Relaxed structures from a DFT study of Ti on Si's site at the Frank partial of interstitial type in Si (Fd-3m)

They can include metastable forms and reference structures, such as a clean host or a free molecule. Learned potentials proposed many of the starting structures, and made any amorphous part.

The defect in the dipole's cell (Si623Ti), relaxed in r2SCAN:
624
Lattice="20.0514 -20.3168 -0.0005 20.2121 20.3168 -0.0013 0 0 15.3992" pbc="T T T"
Si 25.359 -12.389 0.02
Si 18.646 -9.77 0.02
Si 14.119 -9.165 0.007
Si 20.896 -9.014 0.038
Si 14.135 -6.774 0.044
Si 25.569 6.779 0.03
Si 18.796 9.026 0.036
Si 25.583 9.173 -0.002
Si 21.046 9.77 0.015
Si 14.334 12.411 0.017
Si 25.376 -10.044 0.055
Si 27.661 -9.51 0.095
Si 27.66 -7.125 0.107
Si 20.925 -6.661 0.074
Si 29.922 -6.533 0.115
Si 23.206 -5.968 0.09
Si 16.369 -5.9 0.067
Si 29.941 -4.126 0.145
Si 23.255 -3.591 0.124
Si 16.383 -3.52 0.115
Si 25.548 -2.882 0.144
Si 11.799 -2.814 0.121
Si 18.661 -2.739 0.122
Si 21.041 2.75 0.117
Si 27.918 2.831 0.1
Si 23.322 3.525 0.1
Si 16.451 3.606 0.134
Si 23.333 5.907 0.057
Si 16.494 5.983 0.095
Si 9.777 6.566 0.129
Si 18.773 6.673 0.073
Si 12.04 7.15 0.114
Si 12.037 9.534 0.095
Si 14.321 10.066 0.055
Si 25.591 -0.464 0.229
Si 18.713 -0.366 0.184
Si 20.99 0.377 0.177
Si 14.164 2.896 0.164
Si 9.757 4.168 0.176
Si 14.174 0.474 0.277
Si 11.913 -0.295 0.426
Si 27.872 0.333 0.367
Si 31.449 1.384 1.441
Si 8.299 -1.341 1.479
Si 6.011 -1.138 1.606
Si 33.751 -1.108 1.714
Si 5.95 1.124 1.662
Si 33.729 1.154 1.67
Si 3.84 1.954 1.748
Si 22.088 18.346 1.743
Si 19.769 -19.152 1.777
Si 17.552 -15.993 1.845
Si 6.386 -4.771 1.843
Si 8.504 -3.638 1.843
Si 35.859 -1.942 1.763
Si 37.844 1.986 1.783
Si 31.196 3.665 1.834
Si 33.316 4.764 1.837
Si 22.131 16.005 1.84
Si 19.94 19.154 1.766
Si 24.116 -16.063 1.876
Si 19.749 -15.204 1.861
Si 26.442 -13.25 1.944
Si 13.092 -13.223 1.867
Si 19.756 -12.873 1.904
Si 15.267 -12.238 1.893
Si 21.99 -12.144 1.922
Si 15.276 -9.879 1.927
Si 10.812 -9.58 1.893
Si 17.503 -9.021 1.948
Si 10.858 -7.2 1.89
Si 33.338 -4.732 1.905
Si 35.631 -4.241 1.881
Si 6.361 4.74 1.901
Si 28.842 7.213 1.883
Si 22.195 9.029 1.942
Si 28.889 9.59 1.889
Si 24.425 9.884 1.921
Si 17.699 12.171 1.912
Si 24.431 12.242 1.887
Si 19.939 12.882 1.9
Si 26.614 13.22 1.867
Si 13.254 13.26 1.947
Si 19.936 15.211 1.861
Si 28.74 -10.435 2.024
Si 22.012 -9.809 1.96
Si 24.288 -9.179 1.981
Si 31 -7.481 2.027
Si 24.311 -6.815 2.013
Si 17.521 -6.659 1.986
Si 26.592 -6.195 2.036
Si 12.978 -6.034 1.972
Si 19.784 -5.882 2.002
Si 12.967 -3.597 2.036
Si 19.819 -3.517 2.04
Si 15.228 -2.737 2.047
Si 24.48 2.749 2.031
Si 19.885 3.531 2.038
Si 26.739 3.609 2.015
Si 19.916 5.896 2
Si 26.723 6.046 1.962
Si 13.107 6.212 2.043
Si 22.18 6.666 1.978
Si 15.387 6.832 2.017
Si 8.694 7.501 2.038
Si 15.408 9.196 1.982
Si 17.681 9.832 1.955
Si 10.954 10.454 2.023
Si 26.633 -3.788 2.064
Si 28.911 -3.139 2.112
Si 22.109 -2.786 2.051
Si 22.153 -0.409 2.096
Si 17.571 0.423 2.115
Si 24.433 0.351 2.13
Si 17.596 2.8 2.061
Si 10.79 3.158 2.136
Si 13.069 3.803 2.079
Si 15.305 -0.341 2.173
Si 28.836 -0.699 2.387
Si 10.872 0.719 2.427
Si 8.821 -0.068 3.341
Si 30.882 0.086 3.295
Si 5.035 -1.93 3.554
Si 32.535 -1.581 3.621
Si 7.144 1.595 3.586
Si 34.678 1.949 3.608
Si 20.772 -18.345 3.706
Si 2.879 -1.162 3.661
Si 36.851 -1.147 3.69
Si 2.855 1.151 3.68
Si 36.823 1.165 3.682
Si 18.935 18.35 3.7
Si 20.826 -16.002 3.783
Si 23.044 -15.264 3.802
Si 16.467 -15.227 3.78
Si 23.078 -12.95 3.845
Si 16.433 -12.906 3.817
Si 18.645 -12.1 3.833
Si 11.958 -10.244 3.817
Si 9.709 -6.548 3.807
Si 5.183 -4.22 3.76
Si 9.728 -4.156 3.791
Si 32.248 -3.871 3.82
Si 7.441 3.88 3.824
Si 29.963 4.164 3.78
Si 34.511 4.235 3.771
Si 29.988 6.554 3.798
Si 32.127 7.706 3.795
Si 27.741 10.247 3.816
Si 21.05 12.109 3.828
Si 27.784 12.611 3.797
Si 23.264 12.916 3.809
Si 16.615 12.961 3.845
Si 23.226 15.238 3.771
Si 16.645 15.273 3.807
Si 18.862 16.008 3.784
Si 25.357 -12.392 3.87
Si 25.373 -10.048 3.905
Si 18.65 -9.76 3.87
Si 27.657 -9.517 3.946
Si 14.117 -9.172 3.855
Si 20.898 -9.01 3.888
Si 14.135 -6.778 3.892
Si 20.923 -6.659 3.924
Si 23.202 -5.97 3.941
Si 16.369 -5.902 3.915
Si 23.318 3.529 3.95
Si 23.33 5.91 3.907
Si 16.494 5.985 3.946
Si 18.773 6.675 3.922
Si 25.564 6.786 3.884
Si 18.795 9.028 3.884
Si 25.58 9.178 3.851
Si 12.036 9.53 3.945
Si 21.047 9.769 3.866
Si 14.321 10.058 3.907
Si 14.336 12.401 3.873
Si 27.654 -7.135 3.958
Si 29.917 -6.552 3.968
Si 29.935 -4.155 4.006
Si 23.247 -3.594 3.976
Si 16.384 -3.521 3.963
Si 25.533 -2.885 3.997
Si 11.799 -2.816 3.971
Si 18.663 -2.739 3.969
Si 18.719 -0.366 4.027
Si 20.999 0.378 4.016
Si 21.039 2.752 3.965
Si 27.893 2.827 3.956
Si 14.164 2.896 4.013
Si 16.451 3.608 3.983
Si 9.755 4.165 4.026
Si 9.775 6.563 3.978
Si 12.039 7.146 3.964
Si 25.528 -0.463 4.099
Si 14.173 0.473 4.125
Si 27.786 0.31 4.236
Si 11.913 -0.296 4.275
Si 8.298 -1.342 5.329
Si 31.388 1.355 5.299
Si 6.01 -1.138 5.458
Si 5.948 1.123 5.522
Si 33.671 1.148 5.478
Si 19.75 -19.15 5.622
Si 35.838 -1.945 5.609
Si 33.73 -1.111 5.556
Si 3.836 1.953 5.613
Si 37.818 1.98 5.615
Si 22.086 18.347 5.597
Si 19.939 19.156 5.623
Si 24.11 -16.063 5.727
Si 17.56 -15.995 5.701
Si 19.754 -15.206 5.715
Si 13.08 -13.21 5.724
Si 15.263 -12.235 5.745
Si 10.815 -9.591 5.746
Si 10.859 -7.208 5.741
Si 6.385 -4.771 5.696
Si 35.623 -4.245 5.727
Si 8.504 -3.639 5.693
Si 31.186 3.648 5.681
Si 33.302 4.783 5.701
Si 28.839 7.209 5.733
Si 28.887 9.587 5.739
Si 24.43 12.243 5.74
Si 26.614 13.219 5.719
Si 19.938 15.213 5.712
Si 22.132 16.005 5.692
Si 26.44 -13.252 5.795
Si 19.754 -12.875 5.754
Si 21.988 -12.146 5.773
Si 15.273 -9.878 5.779
Si 22.009 -9.811 5.811
Si 24.284 -9.183 5.832
Si 17.501 -9.021 5.798
Si 17.518 -6.659 5.837
Si 12.979 -6.04 5.822
Si 33.328 -4.729 5.75
Si 6.356 4.739 5.751
Si 26.718 6.044 5.813
Si 22.18 6.667 5.831
Si 22.195 9.029 5.794
Si 15.407 9.198 5.837
Si 17.684 9.823 5.811
Si 24.424 9.885 5.775
Si 17.704 12.158 5.774
Si 19.939 12.882 5.751
Si 13.249 13.262 5.795
Si 28.738 -10.439 5.875
Si 30.998 -7.491 5.879
Si 24.305 -6.82 5.863
Si 26.585 -6.203 5.885
Si 19.78 -5.884 5.853
Si 26.621 -3.796 5.914
Si 12.968 -3.6 5.885
Si 19.812 -3.52 5.891
Si 22.1 -2.788 5.903
Si 15.228 -2.739 5.896
Si 24.465 2.748 5.884
Si 17.595 2.8 5.909
Si 19.882 3.532 5.888
Si 26.725 3.607 5.873
Si 13.07 3.803 5.929
Si 19.915 5.898 5.851
Si 13.107 6.212 5.893
Si 15.387 6.833 5.869
Si 8.692 7.498 5.889
Si 10.953 10.447 5.873
Si 28.898 -3.151 5.962
Si 22.123 -0.411 5.954
Si 15.305 -0.342 6.019
Si 17.572 0.422 5.96
Si 24.387 0.351 5.994
Si 10.791 3.158 5.986
Si 28.804 -0.712 6.237
Si 10.878 0.718 6.276
Si 8.829 -0.071 7.189
Si 30.843 0.082 7.16
Si 5.032 -1.928 7.406
Si 7.158 1.595 7.434
Si 34.65 1.947 7.405
Si 32.511 -1.582 7.468
Si 2.876 -1.16 7.513
Si 36.828 -1.144 7.537
Si 2.825 1.153 7.537
Si 36.798 1.167 7.521
Si 20.732 -18.348 7.566
Si 20.82 -16.006 7.641
Si 16.461 -15.23 7.63
Si 5.18 -4.218 7.611
Si 9.729 -4.157 7.64
Si 29.953 4.163 7.622
Si 34.505 4.231 7.619
Si 29.986 6.552 7.648
Si 27.786 12.607 7.648
Si 23.223 15.24 7.624
Si 18.858 16.012 7.632
Si 18.917 18.355 7.55
Si 23.039 -15.267 7.656
Si 23.074 -12.953 7.696
Si 16.429 -12.91 7.666
Si 25.354 -12.395 7.721
Si 18.642 -12.103 7.682
Si 11.959 -10.25 7.677
Si 18.648 -9.763 7.72
Si 14.116 -9.175 7.709
Si 20.895 -9.013 7.739
Si 14.134 -6.781 7.745
Si 9.71 -6.549 7.655
Si 32.241 -3.872 7.671
Si 7.444 3.882 7.672
Si 25.568 6.78 7.741
Si 32.127 7.699 7.66
Si 18.795 9.029 7.742
Si 25.582 9.173 7.702
Si 21.046 9.77 7.717
Si 27.743 10.242 7.668
Si 21.049 12.111 7.68
Si 14.331 12.417 7.729
Si 23.262 12.918 7.661
Si 16.612 12.966 7.696
Si 16.642 15.279 7.655
Si 25.37 -10.052 7.755
Si 27.654 -9.521 7.796
Si 27.65 -7.141 7.807
Si 20.919 -6.663 7.775
Si 29.914 -6.559 7.815
Si 23.198 -5.974 7.791
Si 16.367 -5.905 7.767
Si 23.239 -3.598 7.826
Si 16.381 -3.523 7.814
Si 25.524 -2.891 7.847
Si 11.8 -2.816 7.82
Si 18.658 -2.741 7.82
Si 21.033 2.751 7.816
Si 27.882 2.823 7.81
Si 23.312 3.527 7.805
Si 16.452 3.606 7.834
Si 23.331 5.908 7.76
Si 16.494 5.983 7.796
Si 9.777 6.565 7.829
Si 18.773 6.675 7.776
Si 12.041 7.148 7.815
Si 12.037 9.531 7.797
Si 14.319 10.07 7.76
Si 29.929 -4.166 7.852
Si 25.502 -0.469 7.945
Si 18.704 -0.368 7.879
Si 20.975 0.377 7.869
Si 14.165 2.896 7.863
Si 9.757 4.167 7.876
Si 14.177 0.473 7.975
Si 11.916 -0.296 8.124
Si 27.754 0.302 8.081
Si 8.303 -1.342 9.176
Si 31.349 1.358 9.152
Si 6.016 -1.138 9.305
Si 33.634 1.151 9.276
Si 33.691 -1.105 9.416
Si 5.956 1.124 9.362
Si 3.846 1.955 9.45
Si 22.076 18.35 9.446
Si 19.698 -19.148 9.488
Si 6.387 -4.771 9.543
Si 8.505 -3.639 9.541
Si 35.812 -1.927 9.462
Si 37.748 1.975 9.484
Si 31.177 3.652 9.522
Si 22.125 16.008 9.543
Si 19.925 19.158 9.472
Si 24.117 -16.062 9.576
Si 17.537 -16.003 9.558
Si 19.738 -15.212 9.569
Si 13.089 -13.24 9.586
Si 26.442 -13.25 9.645
Si 19.746 -12.881 9.605
Si 15.261 -12.246 9.597
Si 21.982 -12.151 9.624
Si 15.272 -9.886 9.632
Si 10.814 -9.584 9.599
Si 17.498 -9.027 9.649
Si 10.859 -7.203 9.592
Si 33.325 -4.693 9.615
Si 35.622 -4.23 9.573
Si 6.361 4.741 9.601
Si 33.306 4.742 9.568
Si 28.845 7.202 9.589
Si 22.195 9.028 9.644
Si 28.891 9.583 9.593
Si 24.424 9.884 9.624
Si 17.696 12.175 9.632
Si 24.432 12.242 9.588
Si 19.936 12.886 9.601
Si 26.615 13.22 9.567
Si 19.93 15.216 9.563
Si 28.741 -10.433 9.726
Si 22.006 -9.816 9.661
Si 24.281 -9.187 9.682
Si 31.001 -7.483 9.729
Si 24.302 -6.825 9.713
Si 17.516 -6.664 9.688
Si 26.582 -6.207 9.734
Si 12.979 -6.036 9.673
Si 19.777 -5.888 9.703
Si 12.968 -3.598 9.735
Si 19.809 -3.524 9.742
Si 15.228 -2.738 9.747
Si 24.466 2.74 9.733
Si 19.883 3.53 9.741
Si 26.733 3.591 9.744
Si 19.916 5.895 9.702
Si 26.726 6.032 9.669
Si 13.107 6.212 9.743
Si 22.18 6.666 9.682
Si 15.387 6.832 9.717
Si 8.694 7.503 9.739
Si 15.408 9.197 9.684
Si 17.68 9.834 9.665
Si 10.956 10.453 9.724
Si 13.246 13.289 9.653
Si 26.614 -3.804 9.761
Si 28.892 -3.16 9.801
Si 22.095 -2.793 9.755
Si 22.104 -0.415 9.8
Si 24.36 0.345 9.834
Si 17.571 0.422 9.817
Si 17.595 2.799 9.761
Si 10.792 3.158 9.835
Si 13.07 3.803 9.779
Si 15.305 -0.341 9.873
Si 28.777 -0.732 10.055
Si 10.878 0.719 10.126
Si 8.827 -0.07 11.039
Si 30.802 0.073 11.004
Si 5.037 -1.929 11.25
Si 7.154 1.595 11.282
Si 34.478 1.753 11.332
Si 20.758 -18.345 11.39
Si 32.551 -1.462 11.412
Si 2.882 -1.16 11.355
Si 36.828 -1.144 11.388
Si 2.845 1.152 11.371
Si 36.713 1.158 11.398
Si 18.916 18.352 11.403
Si 20.829 -16.003 11.484
Si 16.419 -15.285 11.496
Si 23.046 -15.262 11.503
Si 16.407 -12.95 11.52
Si 23.079 -12.948 11.544
Si 18.624 -12.127 11.533
Si 11.967 -10.237 11.526
Si 9.709 -6.546 11.505
Si 5.182 -4.219 11.458
Si 9.729 -4.154 11.49
Si 32.273 -3.782 11.544
Si 7.445 3.882 11.522
Si 34.468 4.09 11.49
Si 29.948 4.179 11.458
Si 30.007 6.564 11.506
Si 32.136 7.717 11.506
Si 27.742 10.245 11.516
Si 21.05 12.11 11.527
Si 27.786 12.609 11.496
Si 23.263 12.918 11.509
Si 23.226 15.24 11.469
Si 16.62 15.321 11.526
Si 18.85 16.013 11.485
Si 25.36 -12.387 11.57
Si 25.378 -10.042 11.605
Si 18.637 -9.78 11.571
Si 27.663 -9.506 11.646
Si 14.121 -9.164 11.558
Si 20.887 -9.025 11.589
Si 14.137 -6.773 11.595
Si 20.913 -6.673 11.625
Si 23.191 -5.985 11.641
Si 16.37 -5.9 11.617
Si 23.332 5.906 11.609
Si 16.494 5.983 11.645
Si 18.773 6.673 11.624
Si 25.568 6.78 11.586
Si 18.796 9.026 11.588
Si 25.582 9.174 11.551
Si 12.037 9.533 11.646
Si 21.046 9.769 11.565
Si 14.321 10.065 11.605
Si 14.333 12.41 11.569
Si 16.604 12.996 11.556
Si 27.666 -7.12 11.657
Si 29.932 -6.531 11.663
Si 29.962 -4.127 11.697
Si 23.231 -3.613 11.677
Si 16.383 -3.52 11.665
Si 25.512 -2.911 11.695
Si 11.8 -2.814 11.67
Si 18.661 -2.739 11.672
Si 18.712 -0.367 11.735
Si 20.987 0.376 11.73
Si 21.037 2.749 11.669
Si 27.922 2.775 11.679
Si 14.165 2.896 11.714
Si 23.317 3.525 11.654
Si 16.451 3.606 11.684
Si 9.757 4.168 11.726
Si 9.777 6.566 11.678
Si 12.041 7.149 11.665
Si 25.459 -0.504 11.771
Si 14.175 0.473 11.826
Si 27.687 0.286 11.882
Si 11.915 -0.295 11.975
Si 30.38 1.418 12.945
Si 8.3 -1.341 13.026
Si 6.012 -1.138 13.154
Si 5.952 1.124 13.212
Si 19.742 -19.15 13.304
Si 35.735 -1.802 13.314
Si 33.709 -0.68 13.32
Si 3.842 1.955 13.297
Si 37.801 1.968 13.291
Si 22.09 18.346 13.289
Si 19.944 19.157 13.311
Si 24.117 -16.062 13.425
Si 17.562 -16.011 13.4
Si 19.754 -15.209 13.414
Si 13.102 -13.191 13.432
Si 15.275 -12.224 13.447
Si 10.811 -9.579 13.444
Si 10.858 -7.199 13.44
Si 6.386 -4.771 13.393
Si 33.324 -4.72 13.445
Si 35.585 -4.135 13.431
Si 8.504 -3.638 13.391
Ti 33.022 1.762 13.367
Si 31.172 3.682 13.38
Si 33.299 4.795 13.403
Si 28.842 7.21 13.432
Si 28.89 9.588 13.438
Si 24.431 12.243 13.437
Si 19.938 12.882 13.448
Si 26.614 13.22 13.417
Si 19.936 15.212 13.407
Si 22.13 16.005 13.389
Si 26.443 -13.249 13.494
Si 19.752 -12.878 13.453
Si 21.988 -12.145 13.472
Si 15.28 -9.868 13.48
Si 22.013 -9.808 13.51
Si 24.291 -9.175 13.531
Si 17.505 -9.018 13.499
Si 17.521 -6.657 13.537
Si 12.978 -6.033 13.522
Si 6.361 4.741 13.45
Si 26.728 6.031 13.508
Si 22.18 6.666 13.53
Si 22.195 9.029 13.493
Si 15.408 9.196 13.532
Si 17.681 9.828 13.509
Si 24.424 9.885 13.471
Si 17.7 12.166 13.47
Si 13.252 13.271 13.489
Si 28.742 -10.432 13.574
Si 31.001 -7.477 13.577
Si 24.318 -6.809 13.562
Si 26.602 -6.18 13.583
Si 19.782 -5.883 13.553
Si 26.651 -3.766 13.609
Si 12.968 -3.596 13.585
Si 19.814 -3.519 13.592
Si 28.941 -3.095 13.638
Si 22.101 -2.79 13.606
Si 15.228 -2.737 13.597
Si 24.48 2.739 13.58
Si 17.596 2.799 13.611
Si 19.884 3.53 13.59
Si 26.741 3.591 13.569
Si 13.07 3.803 13.629
Si 19.916 5.895 13.551
Si 13.107 6.212 13.593
Si 15.387 6.832 13.567
Si 8.695 7.503 13.588
Si 10.956 10.457 13.573
Si 22.132 -0.414 13.662
Si 15.305 -0.34 13.724
Si 24.403 0.341 13.699
Si 17.571 0.422 13.667
Si 10.791 3.158 13.685
Si 28.921 -0.595 13.849
Si 10.876 0.719 13.976
Si 31.105 0.141 14.803
Si 8.826 -0.07 14.889
Si 5.035 -1.928 15.101
Si 7.153 1.595 15.132
Si 34.734 1.795 15.147
Si 20.751 -18.345 15.24
Si 32.623 -1.617 15.158
Si 2.879 -1.16 15.206
Si 36.863 -1.158 15.228
Si 36.903 1.144 15.244
Si 2.839 1.153 15.22
Si 18.944 18.339 15.239
Si 20.83 -16.003 15.335
Si 16.435 -15.266 15.315
Si 5.182 -4.218 15.308
Si 9.728 -4.154 15.34
Si 34.493 4.112 15.312
Si 29.964 4.185 15.337
Si 29.995 6.567 15.347
Si 27.786 12.61 15.346
Si 23.226 15.239 15.319
Si 16.628 15.313 15.333
Si 18.862 16.004 15.33
Si 23.047 -15.263 15.353
Si 16.422 -12.935 15.365
Si 23.079 -12.949 15.393
Si 18.637 -12.115 15.382
Si 11.961 -10.235 15.368
Si 9.708 -6.545 15.354
Si 32.261 -3.886 15.373
Si 7.444 3.882 15.372
Si 32.128 7.718 15.353
Si 27.742 10.245 15.364
Si 21.05 12.11 15.376
Si 23.263 12.917 15.358
Si 16.607 12.99 15.382
